Relaxed structures from a DFT study of these cases:
- a 2-atom Mo cluster on bare TiN(111), ending in Ti
- a single Mo adatom on bare TiN(111), ending in Ti
- a 3-atom Mo cluster on bare TiN(111), ending in Ti
- a 4-atom Mo cluster on bare TiN(111), ending in Ti
- a 5-atom Mo cluster on bare TiN(111), ending in Ti
- a 6-atom Mo cluster on bare TiN(111), ending in Ti

They can include metastable forms and reference structures, such as a clean host or a free molecule. Learned potentials proposed many of the starting structures, and made any amorphous part.

A slab (Mo6N36O12Ti48), relaxed in PBEsol with the first 48 atoms held:
102
Lattice="10.3475 0 0 -5.1737 8.9612 0 0 0 26.7" pbc="T T F"
O 1.725 0 2
O 6.898 0 2
O -0.862 1.494 2
O 4.311 1.494 2
O 1.725 2.987 2
O 6.898 2.987 2
O -0.862 4.481 2
O 4.311 4.481 2
O -3.449 5.974 2
O 1.725 5.974 2
O -0.862 7.468 2
O 4.311 7.468 2
Ti 3.449 0 2.95
Ti 8.623 0 2.95
Ti 0.862 1.494 2.95
Ti 6.036 1.494 2.95
Ti -1.725 2.987 2.95
Ti 3.449 2.987 2.95
Ti 0.862 4.481 2.95
Ti 6.036 4.481 2.95
Ti -1.725 5.974 2.95
Ti 3.449 5.974 2.95
Ti -4.312 7.468 2.95
Ti 0.862 7.468 2.95
N 0 0 4.17
N 5.174 0 4.17
N 2.587 1.494 4.17
N 7.761 1.494 4.17
N 0 2.987 4.17
N 5.174 2.987 4.17
N -2.587 4.481 4.17
N 2.587 4.481 4.17
N 0 5.974 4.17
N 5.174 5.974 4.17
N -2.587 7.468 4.17
N 2.587 7.468 4.17
Ti 1.725 0 5.389
Ti 6.898 0 5.389
Ti -0.862 1.494 5.389
Ti 4.311 1.494 5.389
Ti 1.725 2.987 5.389
Ti 6.898 2.987 5.389
Ti -0.862 4.481 5.389
Ti 4.311 4.481 5.389
Ti -3.449 5.974 5.389
Ti 1.725 5.974 5.389
Ti -0.862 7.468 5.389
Ti 4.311 7.468 5.389
N 8.63 0.022 6.612
N 0.868 1.498 6.608
N 6.038 1.488 6.62
N 3.464 2.979 6.608
N 8.615 2.994 6.62
N 0.861 4.482 6.598
N 6.034 4.471 6.62
N -1.745 5.965 6.617
N 3.456 5.984 6.597
N -4.307 7.476 6.612
N 0.856 7.476 6.602
N -1.728 8.947 6.614
Ti 0.02 0.027 7.838
Ti 2.604 1.477 7.835
Ti -0.01 2.995 7.817
Ti 2.614 4.489 7.78
Ti -0.021 5.981 7.814
Ti 5.188 5.971 7.821
Ti 2.586 7.503 7.785
Ti -0.015 8.956 7.843
Ti 7.758 1.512 7.865
Ti 5.186 2.968 7.866
Ti 7.731 4.47 7.871
Ti -2.597 7.455 7.865
N 6.916 0.013 9.049
N 1.739 2.972 8.985
N -0.862 4.491 9.045
N 4.327 4.494 9.032
N 1.708 5.983 8.977
N 4.312 7.478 8.984
N 1.735 0.003 9.079
N 4.319 1.477 9.087
N 9.474 1.501 9.076
N 6.885 2.985 9.137
N 6.888 5.961 9.106
N -0.891 7.457 9.07
Ti 3.408 3.013 10.15
Ti 0.912 4.447 10.146
Ti 3.408 5.988 10.13
Ti 0.877 7.443 10.107
Ti 3.433 0.019 10.175
Ti 0.864 1.536 10.189
Ti 6.052 1.465 10.18
Ti -1.643 3 10.185
Ti 5.981 4.52 10.208
Ti -1.678 5.958 10.187
Ti 5.969 7.457 10.15
Ti 3.45 8.884 10.219
Mo 2.137 2.328 12.261
Mo 0.61 5.819 12.307
Mo 4.433 6.85 12.288
Mo 0.066 3.279 12.382
Mo 2.748 4.735 12.417
Mo 2.334 7.646 12.364

A slab (Mo6N36O12Ti48), relaxed in PBEsol with the first 48 atoms held:
102
Lattice="10.3475 0 0 -5.1737 8.9612 0 0 0 26.7" pbc="T T F"
O 1.725 0 2
O 6.898 0 2
O -0.862 1.494 2
O 4.311 1.494 2
O 1.725 2.987 2
O 6.898 2.987 2
O -0.862 4.481 2
O 4.311 4.481 2
O -3.449 5.974 2
O 1.725 5.974 2
O -0.862 7.468 2
O 4.311 7.468 2
Ti 3.449 0 2.95
Ti 8.623 0 2.95
Ti 0.862 1.494 2.95
Ti 6.036 1.494 2.95
Ti -1.725 2.987 2.95
Ti 3.449 2.987 2.95
Ti 0.862 4.481 2.95
Ti 6.036 4.481 2.95
Ti -1.725 5.974 2.95
Ti 3.449 5.974 2.95
Ti -4.312 7.468 2.95
Ti 0.862 7.468 2.95
N 0 0 4.17
N 5.174 0 4.17
N 2.587 1.494 4.17
N 7.761 1.494 4.17
N 0 2.987 4.17
N 5.174 2.987 4.17
N -2.587 4.481 4.17
N 2.587 4.481 4.17
N 0 5.974 4.17
N 5.174 5.974 4.17
N -2.587 7.468 4.17
N 2.587 7.468 4.17
Ti 1.725 0 5.389
Ti 6.898 0 5.389
Ti -0.862 1.494 5.389
Ti 4.311 1.494 5.389
Ti 1.725 2.987 5.389
Ti 6.898 2.987 5.389
Ti -0.862 4.481 5.389
Ti 4.311 4.481 5.389
Ti -3.449 5.974 5.389
Ti 1.725 5.974 5.389
Ti -0.862 7.468 5.389
Ti 4.311 7.468 5.389
N 8.622 0.002 6.597
N 0.864 1.497 6.606
N 6.021 1.489 6.604
N -1.721 2.996 6.603
N 3.446 2.981 6.613
N 0.87 4.495 6.612
N 6.04 4.471 6.613
N -1.719 5.982 6.614
N 3.46 5.972 6.607
N 0.855 7.472 6.609
N 6.038 7.46 6.614
N -1.738 8.957 6.623
Ti 2.577 1.5 7.849
Ti 7.748 1.494 7.792
Ti 0.016 3.019 7.82
Ti 5.157 2.976 7.837
Ti -2.574 4.5 7.83
Ti 2.604 4.477 7.84
Ti 5.201 5.948 7.84
Ti 2.588 7.475 7.803
Ti 5.169 8.952 7.809
Ti 0.003 5.993 7.856
Ti -2.605 7.454 7.862
Ti -0.03 8.958 7.851
N 6.912 0.004 9.009
N 9.479 1.48 8.994
N 6.893 2.995 8.995
N 1.718 5.97 9.035
N 4.294 7.501 9.013
N -3.454 8.941 9.041
N 4.288 1.485 9.078
N 1.733 3 9.067
N 4.324 4.448 9.079
N -0.846 4.516 9.062
N -3.441 5.964 9.115
N -0.868 7.465 9.092
Ti 0.809 1.462 10.129
Ti 8.621 2.957 10.092
Ti 3.433 6.026 10.07
Ti 6.062 1.474 10.164
Ti 3.45 2.973 10.178
Ti 0.859 4.449 10.166
Ti 6.048 4.444 10.153
Ti -1.723 5.966 10.176
Ti 0.944 7.506 10.196
Ti 5.953 7.522 10.195
Ti -1.712 8.942 10.194
Ti 8.582 0.081 10.361
Mo 7.519 2.323 12.242
Mo 3.245 7.264 12.187
Mo -0.334 2.11 12.349
Mo -4.804 8.899 12.346
Mo 0.857 8.868 12.291
Mo 8.092 0.261 13.364

A slab (Mo6N36O12Ti48), relaxed in PBEsol with the first 48 atoms held:
102
Lattice="10.3475 0 0 -5.1737 8.9612 0 0 0 26.7" pbc="T T F"
O 1.725 0 2
O 6.898 0 2
O -0.862 1.494 2
O 4.311 1.494 2
O 1.725 2.987 2
O 6.898 2.987 2
O -0.862 4.481 2
O 4.311 4.481 2
O -3.449 5.974 2
O 1.725 5.974 2
O -0.862 7.468 2
O 4.311 7.468 2
Ti 3.449 0 2.95
Ti 8.623 0 2.95
Ti 0.862 1.494 2.95
Ti 6.036 1.494 2.95
Ti -1.725 2.987 2.95
Ti 3.449 2.987 2.95
Ti 0.862 4.481 2.95
Ti 6.036 4.481 2.95
Ti -1.725 5.974 2.95
Ti 3.449 5.974 2.95
Ti -4.312 7.468 2.95
Ti 0.862 7.468 2.95
N 0 0 4.17
N 5.174 0 4.17
N 2.587 1.494 4.17
N 7.761 1.494 4.17
N 0 2.987 4.17
N 5.174 2.987 4.17
N -2.587 4.481 4.17
N 2.587 4.481 4.17
N 0 5.974 4.17
N 5.174 5.974 4.17
N -2.587 7.468 4.17
N 2.587 7.468 4.17
Ti 1.725 0 5.389
Ti 6.898 0 5.389
Ti -0.862 1.494 5.389
Ti 4.311 1.494 5.389
Ti 1.725 2.987 5.389
Ti 6.898 2.987 5.389
Ti -0.862 4.481 5.389
Ti 4.311 4.481 5.389
Ti -3.449 5.974 5.389
Ti 1.725 5.974 5.389
Ti -0.862 7.468 5.389
Ti 4.311 7.468 5.389
N 3.45 0.003 6.603
N 8.611 0 6.615
N 0.857 1.492 6.617
N 6.043 1.499 6.607
N -1.723 2.994 6.614
N 3.453 2.99 6.604
N 0.866 4.464 6.621
N 6.046 4.495 6.611
N -1.718 5.969 6.61
N 3.446 5.965 6.61
N 0.862 7.454 6.604
N 6.028 7.478 6.606
Ti 10.315 0.015 7.842
Ti 2.583 1.487 7.818
Ti 7.768 1.509 7.84
Ti 5.197 3.012 7.817
Ti 2.597 4.473 7.847
Ti 0.006 5.941 7.841
Ti 5.163 5.989 7.834
Ti 2.585 7.446 7.828
Ti -2.584 7.471 7.799
Ti 0.006 8.955 7.794
Ti -0.008 2.964 7.857
Ti -2.57 4.491 7.855
N 1.76 0.006 9.023
N 6.91 0.006 9.011
N 4.311 1.481 8.998
N 1.707 2.973 9.039
N -3.444 5.966 9.026
N -0.876 7.483 9.012
N 9.469 1.493 9.114
N 6.916 3.007 9.068
N -0.865 4.474 9.099
N 4.323 4.499 9.058
N 1.73 5.943 9.075
N 4.282 7.467 9.075
Ti 5.997 1.483 10.133
Ti 3.47 2.944 10.132
Ti -4.257 7.468 10.073
Ti 0.834 7.484 10.112
Ti 0.934 1.456 10.188
Ti 8.618 2.988 10.17
Ti 0.842 4.478 10.187
Ti 6.014 4.465 10.159
Ti 3.446 5.966 10.173
Ti -1.731 6.076 10.216
Ti 3.418 8.952 10.154
Ti 3.513 0.013 10.367
Mo 4.612 2.359 12.231
Mo -3.191 7.827 12.207
Mo -0.414 6.836 12.289
Mo 2.337 1.879 12.383
Mo 0.614 8.9 12.362
Mo 3.473 0.004 13.411

A slab (Mo6N36O12Ti48, net moment 0.4 μB), relaxed in r2SCAN+rVV10 with the first 48 atoms held:
102
Lattice="10.3475 0 0 -5.1737 8.9612 0 0 0 26.7" pbc="T T F"
O 1.725 0 2
O 6.898 0 2
O -0.862 1.494 2
O 4.311 1.494 2
O 1.725 2.987 2
O 6.898 2.987 2
O -0.862 4.481 2
O 4.311 4.481 2
O -3.449 5.974 2
O 1.725 5.974 2
O -0.862 7.468 2
O 4.311 7.468 2
Ti 3.449 0 2.95
Ti 8.623 0 2.95
Ti 0.862 1.494 2.95
Ti 6.036 1.494 2.95
Ti -1.725 2.987 2.95
Ti 3.449 2.987 2.95
Ti 0.862 4.481 2.95
Ti 6.036 4.481 2.95
Ti -1.725 5.974 2.95
Ti 3.449 5.974 2.95
Ti -4.312 7.468 2.95
Ti 0.862 7.468 2.95
N 0 0 4.17
N 5.174 0 4.17
N 2.587 1.494 4.17
N 7.761 1.494 4.17
N 0 2.987 4.17
N 5.174 2.987 4.17
N -2.587 4.481 4.17
N 2.587 4.481 4.17
N 0 5.974 4.17
N 5.174 5.974 4.17
N -2.587 7.468 4.17
N 2.587 7.468 4.17
Ti 1.725 0 5.389
Ti 6.898 0 5.389
Ti -0.862 1.494 5.389
Ti 4.311 1.494 5.389
Ti 1.725 2.987 5.389
Ti 6.898 2.987 5.389
Ti -0.862 4.481 5.389
Ti 4.311 4.481 5.389
Ti -3.449 5.974 5.389
Ti 1.725 5.974 5.389
Ti -0.862 7.468 5.389
Ti 4.311 7.468 5.389
N 8.629 0.021 6.623
N 0.868 1.499 6.62
N 6.038 1.489 6.633
N 3.462 2.982 6.622
N 8.617 2.994 6.633
N 0.862 4.483 6.612
N 6.034 4.472 6.633
N -1.742 5.966 6.63
N 3.456 5.983 6.61
N -4.307 7.475 6.625
N 0.858 7.474 6.615
N -1.728 8.949 6.626
Ti -0.008 2.999 7.842
Ti 2.615 4.493 7.808
Ti -0.019 5.978 7.841
Ti 5.189 5.971 7.847
Ti 2.589 7.502 7.809
Ti 0.02 0.028 7.86
Ti 2.603 1.479 7.859
Ti 7.756 1.509 7.888
Ti 5.184 2.969 7.89
Ti 7.732 4.471 7.894
Ti -2.595 7.455 7.888
Ti -0.014 8.956 7.867
N 1.74 2.974 9.015
N 1.709 5.981 9.007
N 4.313 7.478 9.009
N 1.737 0.003 9.093
N 6.916 0.014 9.071
N 4.318 1.476 9.104
N 9.475 1.506 9.093
N -0.861 4.49 9.072
N 4.325 4.495 9.061
N 6.887 5.96 9.124
N -0.888 7.456 9.09
N 6.883 2.984 9.15
Ti 3.437 0.011 10.229
Ti 0.862 1.526 10.241
Ti 6.048 1.469 10.238
Ti -1.649 2.999 10.236
Ti 3.412 3.008 10.209
Ti 0.91 4.448 10.215
Ti -1.688 5.961 10.237
Ti 3.41 5.992 10.199
Ti 0.878 7.449 10.16
Ti 5.977 7.462 10.198
Ti 5.986 4.514 10.266
Ti 3.453 8.894 10.27
Mo 2.138 2.296 12.32
Mo 4.445 6.885 12.347
Mo 0.058 3.229 12.436
Mo 0.62 5.824 12.365
Mo 2.338 7.664 12.43
Mo 2.761 4.721 12.484

A slab (Mo6N36O12Ti48), relaxed in RPBE with the first 48 atoms held:
102
Lattice="10.3475 0 0 -5.1737 8.9612 0 0 0 26.7" pbc="T T F"
O 1.725 0 2
O 6.898 0 2
O -0.862 1.494 2
O 4.311 1.494 2
O 1.725 2.987 2
O 6.898 2.987 2
O -0.862 4.481 2
O 4.311 4.481 2
O -3.449 5.974 2
O 1.725 5.974 2
O -0.862 7.468 2
O 4.311 7.468 2
Ti 3.449 0 2.95
Ti 8.623 0 2.95
Ti 0.862 1.494 2.95
Ti 6.036 1.494 2.95
Ti -1.725 2.987 2.95
Ti 3.449 2.987 2.95
Ti 0.862 4.481 2.95
Ti 6.036 4.481 2.95
Ti -1.725 5.974 2.95
Ti 3.449 5.974 2.95
Ti -4.312 7.468 2.95
Ti 0.862 7.468 2.95
N 0 0 4.17
N 5.174 0 4.17
N 2.587 1.494 4.17
N 7.761 1.494 4.17
N 0 2.987 4.17
N 5.174 2.987 4.17
N -2.587 4.481 4.17
N 2.587 4.481 4.17
N 0 5.974 4.17
N 5.174 5.974 4.17
N -2.587 7.468 4.17
N 2.587 7.468 4.17
Ti 1.725 0 5.389
Ti 6.898 0 5.389
Ti -0.862 1.494 5.389
Ti 4.311 1.494 5.389
Ti 1.725 2.987 5.389
Ti 6.898 2.987 5.389
Ti -0.862 4.481 5.389
Ti 4.311 4.481 5.389
Ti -3.449 5.974 5.389
Ti 1.725 5.974 5.389
Ti -0.862 7.468 5.389
Ti 4.311 7.468 5.389
N 0.862 4.482 6.647
N 3.455 5.983 6.646
N 0.858 7.474 6.649
N 8.627 0.019 6.659
N 0.866 1.499 6.656
N 6.038 1.49 6.667
N 3.461 2.982 6.655
N 8.618 2.993 6.668
N 6.035 4.473 6.667
N -1.741 5.967 6.662
N -4.309 7.474 6.659
N -1.728 8.951 6.66
Ti 0.019 0.026 7.915
Ti 2.602 1.48 7.916
Ti 7.756 1.509 7.944
Ti -0.01 2.998 7.9
Ti 5.185 2.97 7.943
Ti 2.613 4.492 7.863
Ti 7.735 4.471 7.947
Ti -0.018 5.979 7.897
Ti 5.188 5.969 7.904
Ti -2.596 7.457 7.937
Ti 2.586 7.5 7.869
Ti -0.013 8.957 7.92
N 1.741 2.971 9.102
N 4.326 4.494 9.141
N 1.71 5.98 9.092
N 4.313 7.479 9.095
N 1.737 0.002 9.174
N 6.914 0.013 9.155
N 4.32 1.477 9.183
N 9.474 1.504 9.177
N 6.886 2.984 9.232
N -0.865 4.491 9.153
N 6.887 5.962 9.201
N -0.888 7.459 9.165
Ti 3.44 0.011 10.316
Ti 0.863 1.523 10.335
Ti 6.048 1.468 10.331
Ti -1.653 2.998 10.335
Ti 3.417 3.006 10.299
Ti 0.903 4.454 10.296
Ti -1.689 5.968 10.324
Ti 3.414 5.991 10.291
Ti 0.876 7.449 10.262
Ti 5.978 7.464 10.294
Ti 5.99 4.514 10.355
Ti 3.453 8.897 10.375
Mo 2.193 2.235 12.488
Mo 0.556 5.747 12.512
Mo 4.428 6.866 12.507
Mo 0.099 3.162 12.613
Mo 2.74 4.701 12.623
Mo 2.305 7.652 12.565

A slab (Mo6N36O12Ti48, net moment 0.4 μB), relaxed in r2SCAN+rVV10 with the first 48 atoms held:
102
Lattice="10.3475 0 0 -5.1737 8.9612 0 0 0 26.7" pbc="T T F"
O 1.725 0 2
O 6.898 0 2
O -0.862 1.494 2
O 4.311 1.494 2
O 1.725 2.987 2
O 6.898 2.987 2
O -0.862 4.481 2
O 4.311 4.481 2
O -3.449 5.974 2
O 1.725 5.974 2
O -0.862 7.468 2
O 4.311 7.468 2
Ti 3.449 0 2.95
Ti 8.623 0 2.95
Ti 0.862 1.494 2.95
Ti 6.036 1.494 2.95
Ti -1.725 2.987 2.95
Ti 3.449 2.987 2.95
Ti 0.862 4.481 2.95
Ti 6.036 4.481 2.95
Ti -1.725 5.974 2.95
Ti 3.449 5.974 2.95
Ti -4.312 7.468 2.95
Ti 0.862 7.468 2.95
N 0 0 4.17
N 5.174 0 4.17
N 2.587 1.494 4.17
N 7.761 1.494 4.17
N 0 2.987 4.17
N 5.174 2.987 4.17
N -2.587 4.481 4.17
N 2.587 4.481 4.17
N 0 5.974 4.17
N 5.174 5.974 4.17
N -2.587 7.468 4.17
N 2.587 7.468 4.17
Ti 1.725 0 5.389
Ti 6.898 0 5.389
Ti -0.862 1.494 5.389
Ti 4.311 1.494 5.389
Ti 1.725 2.987 5.389
Ti 6.898 2.987 5.389
Ti -0.862 4.481 5.389
Ti 4.311 4.481 5.389
Ti -3.449 5.974 5.389
Ti 1.725 5.974 5.389
Ti -0.862 7.468 5.389
Ti 4.311 7.468 5.389
N 8.621 0.002 6.608
N 0.863 1.497 6.619
N 6.023 1.488 6.618
N -1.722 2.993 6.617
N 3.447 2.981 6.626
N 0.869 4.495 6.625
N 6.041 4.47 6.625
N -1.719 5.98 6.628
N 3.459 5.973 6.619
N 0.856 7.473 6.621
N 6.038 7.461 6.626
N -1.737 8.958 6.634
Ti 7.749 1.492 7.817
Ti 0.017 3.021 7.842
Ti 2.588 7.475 7.826
Ti 5.166 8.952 7.83
Ti 2.578 1.5 7.87
Ti 5.158 2.976 7.863
Ti -2.573 4.497 7.855
Ti 2.604 4.478 7.863
Ti 5.202 5.946 7.858
Ti 0.006 5.993 7.883
Ti -2.605 7.454 7.883
Ti -0.032 8.957 7.877
N 6.91 0.005 9.037
N 9.48 1.482 9.021
N 6.894 2.994 9.019
N 4.297 7.499 9.036
N 4.287 1.486 9.102
N 1.735 3.002 9.086
N 4.325 4.447 9.096
N -0.845 4.515 9.087
N -3.44 5.963 9.128
N 1.719 5.971 9.058
N -0.871 7.466 9.115
N -3.455 8.941 9.062
Ti 8.618 2.959 10.145
Ti 3.435 6.021 10.11
Ti 0.81 1.466 10.176
Ti 6.058 1.477 10.218
Ti 3.447 2.975 10.235
Ti 6.045 4.447 10.203
Ti 0.861 4.451 10.226
Ti -1.723 5.966 10.231
Ti 0.936 7.505 10.248
Ti 5.958 7.517 10.242
Ti -1.715 8.942 10.245
Ti 8.582 0.073 10.421
Mo 3.246 7.241 12.249
Mo 7.54 2.329 12.305
Mo 0.86 8.86 12.348
Mo -0.295 2.122 12.407
Mo -4.765 8.899 12.402
Mo 8.108 0.251 13.423

A slab (Mo6N36O12Ti48), relaxed in RPBE with the first 48 atoms held:
102
Lattice="10.3475 0 0 -5.1737 8.9612 0 0 0 26.7" pbc="T T F"
O 1.725 0 2
O 6.898 0 2
O -0.862 1.494 2
O 4.311 1.494 2
O 1.725 2.987 2
O 6.898 2.987 2
O -0.862 4.481 2
O 4.311 4.481 2
O -3.449 5.974 2
O 1.725 5.974 2
O -0.862 7.468 2
O 4.311 7.468 2
Ti 3.449 0 2.95
Ti 8.623 0 2.95
Ti 0.862 1.494 2.95
Ti 6.036 1.494 2.95
Ti -1.725 2.987 2.95
Ti 3.449 2.987 2.95
Ti 0.862 4.481 2.95
Ti 6.036 4.481 2.95
Ti -1.725 5.974 2.95
Ti 3.449 5.974 2.95
Ti -4.312 7.468 2.95
Ti 0.862 7.468 2.95
N 0 0 4.17
N 5.174 0 4.17
N 2.587 1.494 4.17
N 7.761 1.494 4.17
N 0 2.987 4.17
N 5.174 2.987 4.17
N -2.587 4.481 4.17
N 2.587 4.481 4.17
N 0 5.974 4.17
N 5.174 5.974 4.17
N -2.587 7.468 4.17
N 2.587 7.468 4.17
Ti 1.725 0 5.389
Ti 6.898 0 5.389
Ti -0.862 1.494 5.389
Ti 4.311 1.494 5.389
Ti 1.725 2.987 5.389
Ti 6.898 2.987 5.389
Ti -0.862 4.481 5.389
Ti 4.311 4.481 5.389
Ti -3.449 5.974 5.389
Ti 1.725 5.974 5.389
Ti -0.862 7.468 5.389
Ti 4.311 7.468 5.389
N 8.622 0.002 6.646
N 0.862 1.497 6.654
N 6.024 1.489 6.652
N -1.722 2.993 6.651
N 3.446 2.981 6.66
N 0.869 4.493 6.659
N 6.04 4.472 6.659
N -1.719 5.981 6.661
N 3.458 5.973 6.655
N 0.857 7.472 6.656
N 6.037 7.462 6.662
N -1.736 8.958 6.669
Ti 2.576 1.5 7.924
Ti 7.75 1.494 7.875
Ti 0.016 3.019 7.9
Ti 5.158 2.978 7.915
Ti -2.574 4.499 7.908
Ti 2.604 4.477 7.917
Ti 5.2 5.948 7.915
Ti 0.006 5.992 7.934
Ti -2.605 7.455 7.938
Ti 2.588 7.471 7.888
Ti -0.032 8.957 7.932
Ti 5.168 8.953 7.892
N 6.91 0.003 9.123
N 9.48 1.484 9.107
N 6.895 2.994 9.097
N 1.721 5.971 9.139
N 4.295 7.497 9.124
N -3.455 8.941 9.147
N 4.288 1.486 9.176
N 1.733 3 9.168
N 4.324 4.448 9.174
N -0.846 4.514 9.162
N -3.44 5.966 9.209
N -0.869 7.466 9.191
Ti 8.618 2.966 10.241
Ti 3.437 6.016 10.216
Ti 0.813 1.466 10.278
Ti 6.053 1.48 10.309
Ti 3.449 2.971 10.328
Ti 6.045 4.449 10.296
Ti 0.862 4.455 10.314
Ti -1.722 5.968 10.32
Ti 0.935 7.503 10.349
Ti 5.961 7.513 10.341
Ti -1.714 8.942 10.34
Ti 8.581 0.078 10.526
Mo 3.217 7.265 12.398
Mo -0.319 2.154 12.548
Mo 7.486 2.366 12.457
Mo 0.8 8.895 12.485
Mo -4.787 8.922 12.558
Mo 8.067 0.287 13.594
